Relaxed structures from a DFT study of Si on Ga's site at the As core of the 90° Shockley partial in GaAs (F-43m)

They can include metastable forms and reference structures, such as a clean host or a free molecule. Learned potentials proposed many of the starting structures, and made any amorphous part.

The defect in the dipole's cell (As288Ga287Si, net moment 1 μB), relaxed in r2SCAN:
576
Lattice="19.6274 -19.6999 0.0151 21.968 19.6999 -0.0305 0 0 16.0337" pbc="T T T"
Ga 22.715 -15.993 0.009
As 22.616 -13.539 0.008
Ga 17.971 -12.734 0.007
As 10.972 -10.293 0.014
As 17.956 -10.271 0.008
As 24.873 -10.235 0.005
Ga 20.278 -9.445 0.007
As 20.32 -6.985 0.011
As 27.193 -6.991 0.007
Ga 15.7 -6.157 0.003
Ga 22.639 -6.155 0.009
Ga 29.496 -6.215 0.02
Ga 8.603 -6.13 0.014
As 29.554 -3.774 0.036
As 36.222 -3.774 0.008
As 8.514 -3.667 0.017
As 15.83 -3.697 0.002
As 22.758 -3.698 0.012
Ga 3.82 -2.871 0.008
Ga 18.192 -2.88 0.009
Ga 25.075 -2.862 0.012
As 18.525 -0.433 0.009
As 25.357 -0.409 0.001
Ga 35.71 0.293 0.016
Ga 1.121 0.415 0.005
Ga 20.849 0.419 -0.001
Ga 27.675 0.438 0.004
As 35.375 2.757 -0.012
As 21.128 2.867 0.006
As 28.07 2.868 0.023
As 14.35 3 -0.001
Ga 16.638 3.748 0.004
Ga 23.455 3.707 0.011
As 30.565 6.086 0.021
As 16.707 6.181 0.008
As 23.573 6.162 0.004
Ga 32.915 6.903 -0.006
Ga 19.002 6.988 0.001
Ga 25.9 6.983 0.011
As 12.131 9.419 -0.012
As 19.025 9.432 -0.001
As 25.943 9.442 -0.002
Ga 14.434 10.202 0.027
Ga 21.322 10.262 -0.008
Ga 28.272 10.256 0.007
As 21.287 12.715 -0.017
As 28.252 12.722 -0.01
Ga 16.68 13.486 -0.007
Ga 23.588 13.54 -0.018
Ga 31.82 -2.934 0.099
As 3.469 -0.417 0.065
Ga 7.905 0.414 0.065
Ga 30.47 3.602 0.087
As 14.41 12.632 0.063
As 32.192 -0.518 0.16
Ga 13.894 0.616 0.265
Ga 11.633 0.613 1.325
Ga 12.181 -6.07 1.945
As 12.244 -3.581 1.859
Ga 39.254 0.404 1.929
As 10.962 2.934 1.903
As 16.955 -16.839 1.991
Ga 19.26 -15.999 2.002
As 19.155 -13.544 2.007
As 26.042 -13.498 1.992
Ga 14.454 -12.767 2.014
Ga 21.461 -12.719 2.008
As 14.46 -10.28 2.007
As 21.432 -10.264 2.009
As 28.309 -10.245 1.993
Ga 30.621 -9.488 2.003
Ga 9.817 -9.414 2.022
Ga 16.794 -9.447 2.015
Ga 23.734 -9.433 2.012
As 30.617 -7.062 2.008
As 16.84 -6.976 2.022
As 23.766 -6.982 2.013
As 9.833 -6.916 2.012
Ga 19.177 -6.161 2.018
Ga 26.071 -6.171 2.011
As 5.034 -3.673 2.02
As 19.305 -3.7 2.027
As 26.161 -3.718 2.013
Ga 21.642 -2.864 2.02
Ga 28.461 -2.918 2.021
Ga 35.133 -2.885 2.019
Ga 14.684 -2.824 1.987
As 28.723 -0.465 1.982
As 34.607 -0.523 1.995
As 21.923 -0.413 2.026
Ga 17.495 0.412 2.039
Ga 24.254 0.436 2.012
As 4.235 2.875 1.997
As 17.708 2.865 2.011
As 24.594 2.88 2.021
Ga 34.134 3.53 2.004
Ga 20.013 3.695 2.015
Ga 26.955 3.697 2.046
Ga 6.486 3.764 1.963
Ga 13.206 3.824 1.978
As 34.089 6.042 1.993
As 20.124 6.149 2.006
As 13.264 6.242 2.006
As 27.065 6.158 2.019
Ga 29.423 6.933 2.039
Ga 8.7 7.024 1.951
Ga 15.573 6.982 2.013
Ga 22.431 6.986 2.009
As 15.584 9.414 2.023
As 22.472 9.443 2
As 29.458 9.423 2.009
Ga 17.873 10.241 2.001
Ga 24.785 10.272 2.001
As 17.839 12.685 1.994
As 24.766 12.732 1.99
Ga 20.121 13.525 1.985
Ga 27.084 13.564 1.996
As 20.015 15.976 1.967
Ga 22.291 16.814 1.966
As 21.964 19.268 1.954
Ga 32.887 -6.215 2.069
As 32.873 -3.777 2.127
Ga 7.353 -2.802 2.06
As 15.196 -0.407 2.07
Ga 4.65 0.429 2.058
As 31.684 2.738 2.079
As 7.036 -0.346 2.202
Ga 31.055 0.323 2.18
As 11.758 -0.369 3.657
Ga 35.896 0.385 3.833
Ga 11.186 -2.766 3.917
Ga 9.852 3.814 3.933
As 9.843 6.243 3.948
As 20.426 -16.826 4.008
Ga 22.717 -15.992 4.015
As 15.679 -13.546 4.01
As 22.611 -13.542 4.013
Ga 17.996 -12.72 4.013
Ga 24.902 -12.715 4.01
As 10.98 -10.277 4.023
As 17.972 -10.261 4.015
As 24.865 -10.27 4.012
Ga 27.161 -9.468 4.003
Ga 13.303 -9.403 4.004
Ga 20.289 -9.441 4.015
As 20.331 -6.984 4.018
As 27.164 -7.036 4.012
As 13.327 -6.911 3.985
Ga 29.473 -6.314 4.01
Ga 22.645 -6.152 4.018
Ga 15.684 -6.121 4.025
Ga 8.678 -6.019 4.023
As 29.481 -3.903 3.998
As 36.259 -3.769 3.998
As 15.781 -3.652 4.038
As 22.765 -3.698 4.021
As 8.704 -3.506 4.028
Ga 3.794 -2.879 4.01
Ga 18.165 -2.858 4.032
Ga 25.081 -2.871 4.018
As 3.452 -0.423 4.007
As 25.347 -0.419 4.015
As 38.23 -0.434 3.962
Ga 1.124 0.421 3.978
Ga 27.657 0.398 3.965
As 28.136 2.828 4.035
As 35.437 2.826 3.987
As 14.279 2.876 3.966
As 21.136 2.869 4.023
As 7.569 3 3.991
Ga 16.577 3.683 4.009
Ga 23.464 3.709 4.025
Ga 37.745 3.695 3.97
As 16.679 6.134 4.013
As 23.585 6.169 4.014
Ga 32.936 6.926 4
Ga 12.135 7.03 4.007
Ga 18.979 6.959 4.007
Ga 25.914 6.999 4.017
As 19.014 9.409 3.999
As 12.13 9.456 4.011
As 25.965 9.466 4.005
Ga 14.436 10.224 4.018
Ga 21.309 10.251 4
Ga 28.301 10.296 4.005
As 14.419 12.656 4.03
As 21.28 12.705 3.988
As 28.31 12.781 3.994
Ga 16.698 13.491 4.001
Ga 23.578 13.534 3.989
As 23.468 15.989 3.975
Ga 18.878 16.81 3.976
As 18.503 -0.413 4.094
Ga 14.058 0.406 4.06
Ga 20.85 0.42 4.062
Ga 30.573 3.573 4.093
As 30.594 6.072 4.055
Ga 31.706 -3.026 4.156
Ga 8.065 0.614 4.275
As 31.216 -0.623 4.607
Ga 10.316 0.608 5.34
As 28.949 -0.596 5.784
As 34.893 -0.466 5.866
As 10.936 2.931 5.914
As 16.967 -16.825 6.013
Ga 19.271 -15.993 6.019
As 19.163 -13.537 6.021
As 26.039 -13.496 6.028
Ga 14.507 -12.711 6.014
Ga 21.468 -12.717 6.022
As 21.436 -10.261 6.022
As 14.487 -10.241 6.006
As 28.311 -10.247 6.008
Ga 30.613 -9.464 6.033
Ga 9.819 -9.406 6.025
Ga 16.818 -9.428 6.018
Ga 23.738 -9.433 6.016
As 16.86 -6.967 6.016
As 23.769 -6.983 6.022
As 30.615 -7.035 6.037
As 9.832 -6.912 6.026
Ga 19.195 -6.153 6.023
Ga 26.076 -6.184 6.019
Ga 12.178 -6.065 6.009
As 5.008 -3.698 6.009
As 19.327 -3.697 6.024
As 26.162 -3.736 6.023
As 12.232 -3.574 6.008
Ga 28.468 -2.993 5.986
Ga 21.667 -2.862 6.032
Ga 35.116 -2.932 5.98
Ga 7.317 -2.823 6.011
As 21.999 -0.416 6.048
Ga 4.478 0.426 6.042
Ga 24.334 0.436 6.046
Ga 39.346 0.428 5.953
As 4.225 2.884 6.01
As 17.683 2.861 6.02
As 24.617 2.884 6.026
Ga 13.226 3.727 5.977
Ga 19.998 3.689 6.018
Ga 26.978 3.694 6.012
Ga 34.254 3.674 6.011
Ga 6.489 3.765 6.02
As 20.115 6.145 6.013
As 34.157 6.14 6.002
As 13.25 6.174 5.997
As 27.073 6.158 6.018
Ga 8.704 7.015 5.97
Ga 15.551 6.966 6.01
Ga 22.424 6.982 6.011
Ga 29.422 6.96 6.03
As 15.574 9.406 6.015
As 22.468 9.438 6.005
As 29.457 9.441 6.013
Ga 17.873 10.217 6.002
Ga 24.78 10.266 6.003
As 17.853 12.658 5.987
As 24.756 12.723 5.993
Ga 20.13 13.521 5.994
Ga 27.072 13.546 5.99
As 20.038 15.975 5.978
Ga 22.313 16.82 5.986
As 22.046 19.283 5.983
Ga 32.917 -6.275 6.059
As 32.895 -3.845 6.101
Ga 14.643 -2.793 6.064
As 6.768 -0.407 6.093
Ga 17.321 0.418 6.089
As 31.923 2.803 6.105
As 14.926 -0.341 6.207
Ga 32.638 0.417 6.298
As 10.194 -0.394 7.657
Ga 10.826 -2.788 7.917
Ga 35.979 0.378 7.852
Ga 9.865 3.782 7.933
As 20.431 -16.823 8.03
Ga 22.719 -15.988 8.031
As 15.68 -13.537 8.024
As 22.622 -13.532 8.028
Ga 17.999 -12.712 8.028
Ga 24.903 -12.669 8.022
As 10.984 -10.261 8.033
As 17.974 -10.25 8.027
As 24.883 -10.225 8.023
Ga 13.316 -9.425 8.014
Ga 20.294 -9.431 8.028
Ga 27.187 -9.42 8.012
As 20.338 -6.971 8.031
As 27.216 -6.973 8.025
As 13.359 -6.949 7.994
Ga 29.522 -6.179 8.04
Ga 8.602 -6.127 8.031
Ga 15.708 -6.146 8.023
Ga 22.659 -6.143 8.031
As 36.267 -3.813 7.957
As 8.511 -3.665 8.034
As 15.836 -3.688 8.022
As 22.797 -3.684 8.035
As 29.587 -3.721 8.036
Ga 3.825 -2.87 8.03
Ga 18.198 -2.872 8.031
Ga 25.127 -2.851 8.033
As 18.535 -0.427 8.033
As 25.575 -0.413 7.986
As 38.276 -0.443 7.958
Ga 1.149 0.424 8.048
Ga 20.864 0.421 8.027
Ga 28.007 0.415 7.973
As 35.45 2.813 8.009
As 7.62 2.889 8.002
As 21.13 2.871 8.022
As 28.197 2.864 7.994
As 14.346 3 8.014
Ga 23.458 3.711 8.016
Ga 37.756 3.702 8
Ga 16.631 3.753 8.019
As 30.605 6.102 8.027
As 9.834 6.215 7.97
As 16.702 6.186 8.018
As 23.574 6.165 8.016
Ga 32.944 6.948 8.005
Ga 12.132 6.996 8
Ga 18.998 6.988 8.015
Ga 25.902 6.985 8.013
As 12.129 9.428 8.012
As 19.025 9.431 8.011
As 25.944 9.445 8.01
Ga 14.437 10.197 8.024
Ga 21.321 10.263 8.009
Ga 28.272 10.26 8.014
As 14.424 12.628 8.042
As 21.291 12.714 8.001
As 28.251 12.726 8.003
Ga 16.708 13.45 7.984
Ga 23.591 13.542 8.001
As 23.491 15.997 7.993
Ga 18.88 16.791 7.978
As 3.486 -0.415 8.095
Ga 7.901 0.414 8.08
Ga 30.604 3.614 8.056
Ga 31.913 -3.027 8.169
Ga 13.887 0.616 8.282
As 32.523 -0.637 8.581
Ga 11.628 0.614 9.339
As 34.772 -0.66 9.697
As 12.241 -3.578 9.877
As 10.96 2.933 9.919
As 16.971 -16.83 10.032
Ga 19.275 -15.989 10.036
As 19.163 -13.536 10.032
As 26.043 -13.495 10.012
Ga 14.469 -12.752 10.029
Ga 21.469 -12.709 10.031
As 14.468 -10.269 10.027
As 21.444 -10.253 10.03
As 28.307 -10.241 10.015
Ga 30.612 -9.479 10.03
Ga 9.818 -9.407 10.043
Ga 16.802 -9.439 10.033
Ga 23.748 -9.418 10.031
As 16.848 -6.969 10.041
As 23.792 -6.964 10.034
As 30.611 -7.047 10.041
As 9.833 -6.911 10.032
Ga 19.187 -6.154 10.036
Ga 12.181 -6.066 9.965
Ga 26.102 -6.145 10.031
As 5.034 -3.674 10.042
As 19.322 -3.693 10.044
As 26.225 -3.686 10.04
Ga 35.152 -3.075 9.973
Ga 21.666 -2.855 10.033
Ga 14.681 -2.822 10.004
As 21.998 -0.408 10.022
Ga 24.37 0.427 9.986
Ga 39.291 0.42 9.989
As 4.237 2.877 10.02
As 17.706 2.872 10.024
As 24.619 2.879 10.007
Ga 34.16 3.57 10.011
Ga 20.011 3.702 10.026
Ga 26.978 3.689 9.996
Ga 6.487 3.765 9.982
Ga 13.204 3.823 9.994
As 34.104 6.069 10.005
As 13.264 6.24 10.021
As 20.121 6.155 10.022
As 27.074 6.154 10.007
Ga 8.7 7.027 9.971
Ga 15.572 6.981 10.025
Ga 22.429 6.988 10.02
Ga 29.424 6.95 10.028
As 15.583 9.411 10.03
As 22.471 9.444 10.016
As 29.458 9.434 10.016
Ga 17.876 10.228 10.015
Ga 24.785 10.272 10.015
As 17.846 12.67 10.003
As 24.765 12.731 10.01
Ga 20.126 13.517 10.004
Ga 27.084 13.563 10.013
As 20.023 15.969 9.99
Ga 22.298 16.813 9.993
As 21.985 19.271 10
Ga 32.92 -6.336 10.089
Ga 28.542 -2.88 10.056
Ga 7.353 -2.804 10.08
As 15.191 -0.406 10.085
As 28.961 -0.435 10.083
Ga 4.655 0.431 10.088
Ga 17.488 0.418 10.052
As 31.716 2.822 10.126
As 32.912 -3.923 10.168
As 7.04 -0.347 10.222
Ga 31.301 0.414 10.383
As 11.754 -0.368 11.674
Ga 11.184 -2.766 11.936
As 38.097 -0.451 11.929
Ga 35.694 0.327 11.88
As 20.436 -16.824 12.037
Ga 22.725 -15.985 12.038
As 15.652 -13.575 12.031
As 22.619 -13.533 12.034
Ga 17.979 -12.735 12.035
Ga 24.91 -12.7 12.03
As 10.977 -10.287 12.042
As 17.964 -10.273 12.033
As 24.882 -10.248 12.032
Ga 13.298 -9.411 12.024
Ga 20.286 -9.444 12.034
Ga 27.179 -9.432 12.025
As 20.336 -6.985 12.034
As 27.203 -6.985 12.037
As 13.325 -6.917 12.004
Ga 15.681 -6.124 12.042
Ga 22.653 -6.146 12.034
Ga 8.677 -6.021 12.042
As 36.26 -3.808 12.012
As 22.788 -3.689 12.034
As 8.703 -3.509 12.047
Ga 3.793 -2.882 12.034
Ga 18.164 -2.857 12.04
Ga 25.11 -2.856 12.035
As 3.451 -0.425 12.038
As 25.417 -0.405 12.027
Ga 1.123 0.42 12.023
Ga 20.863 0.419 12.042
Ga 27.737 0.455 11.995
As 35.38 2.777 11.997
As 14.281 2.876 11.982
As 21.141 2.87 12.025
As 28.088 2.885 12.032
As 7.572 2.997 12.009
Ga 16.578 3.687 12.024
Ga 23.472 3.707 12.018
Ga 37.719 3.663 12.001
Ga 9.854 3.811 11.95
As 16.678 6.139 12.03
As 9.842 6.239 11.966
As 23.586 6.166 12.019
Ga 32.924 6.912 12.019
Ga 12.134 7.023 12.023
Ga 18.978 6.963 12.027
Ga 25.916 6.991 12.016
As 12.129 9.446 12.026
As 19.01 9.414 12.024
As 25.966 9.459 12.014
Ga 14.445 10.184 12.044
Ga 21.308 10.249 12.02
Ga 28.299 10.294 12.019
As 21.276 12.703 12.013
As 28.309 12.779 12.011
Ga 16.704 13.455 12.014
Ga 23.576 13.531 12.01
As 23.466 15.985 12.001
Ga 18.865 16.801 11.987
Ga 29.511 -6.219 12.051
As 29.569 -3.768 12.065
As 15.781 -3.654 12.052
As 18.511 -0.411 12.092
Ga 14.055 0.407 12.076
Ga 30.474 3.646 12.09
As 30.567 6.117 12.06
As 14.434 12.603 12.07
Ga 31.865 -3.041 12.197
Ga 8.067 0.612 12.293
As 32.291 -0.611 12.491
Ga 10.321 0.609 13.365
As 34.657 -0.595 13.87
As 10.939 2.932 13.932
As 16.946 -16.843 14.031
Ga 19.257 -16.003 14.036
As 19.152 -13.547 14.039
As 26.039 -13.498 14.045
Ga 14.439 -12.792 14.033
Ga 21.461 -12.719 14.039
As 14.452 -10.299 14.022
As 21.436 -10.261 14.039
As 28.305 -10.254 14.025
Ga 16.789 -9.463 14.033
Ga 30.606 -9.479 14.044
Ga 9.816 -9.415 14.045
Ga 23.74 -9.423 14.033
As 16.844 -6.993 14.03
As 23.779 -6.968 14.039
As 9.831 -6.919 14.044
Ga 19.18 -6.169 14.034
Ga 12.176 -6.07 14.026
Ga 26.089 -6.148 14.04
As 5.01 -3.703 14.028
As 19.315 -3.709 14.032
As 26.194 -3.688 14.047
As 12.232 -3.578 14.023
Ga 35.104 -3.009 14.006
Ga 21.654 -2.87 14.034
Ga 7.319 -2.827 14.03
As 21.969 -0.421 14.037
As 28.792 -0.416 14.032
Ga 24.287 0.44 14.023
Ga 39.219 0.4 13.964
As 4.231 2.882 14.028
As 17.689 2.861 14.033
As 24.59 2.886 14.035
Ga 34.105 3.475 14.031
Ga 13.23 3.725 13.994
Ga 20.007 3.686 14.028
Ga 26.937 3.715 14.043
Ga 6.494 3.763 14.038
As 34.066 6.003 14.018
As 20.119 6.144 14.029
As 13.254 6.17 14.013
As 27.057 6.171 14.035
Ga 8.702 7.01 13.985
Ga 15.555 6.961 14.037
Ga 22.43 6.975 14.025
As 22.469 9.432 14.021
As 29.45 9.446 14.033
Ga 17.868 10.226 14.03
Ga 24.783 10.256 14.019
As 17.838 12.671 14.029
As 24.757 12.715 14.011
Ga 20.118 13.524 14.014
Ga 27.073 13.54 14.009
As 20.014 15.979 14.001
Ga 22.291 16.821 14.003
As 21.964 19.279 13.989
As 30.605 -7.053 14.056
Ga 32.913 -6.338 14.095
Ga 28.514 -2.905 14.068
Ga 14.643 -2.795 14.078
As 6.775 -0.41 14.113
Ga 4.486 0.425 14.061
Ga 17.326 0.418 14.094
As 31.594 2.679 14.104
Ga 29.404 6.97 14.055
As 15.576 9.399 14.052
As 32.893 -3.932 14.173
As 14.929 -0.342 14.219
Si 31.07 0.285 14.279
As 10.197 -0.396 15.679
Ga 10.829 -2.791 15.934
As 20.428 -16.83 16.038
As 15.646 -13.573 16.039
Ga 24.897 -12.676 16.037
Ga 13.302 -9.447 16.028
Ga 27.175 -9.434 16.028
As 13.352 -6.966 16.007
As 38.108 -0.455 15.956
As 7.624 2.887 16.019
Ga 37.698 3.663 16.002
Ga 9.868 3.781 15.951
As 9.836 6.213 15.985
Ga 12.134 6.99 16.014
As 23.485 15.996 16.003
Ga 18.843 16.799 15.999
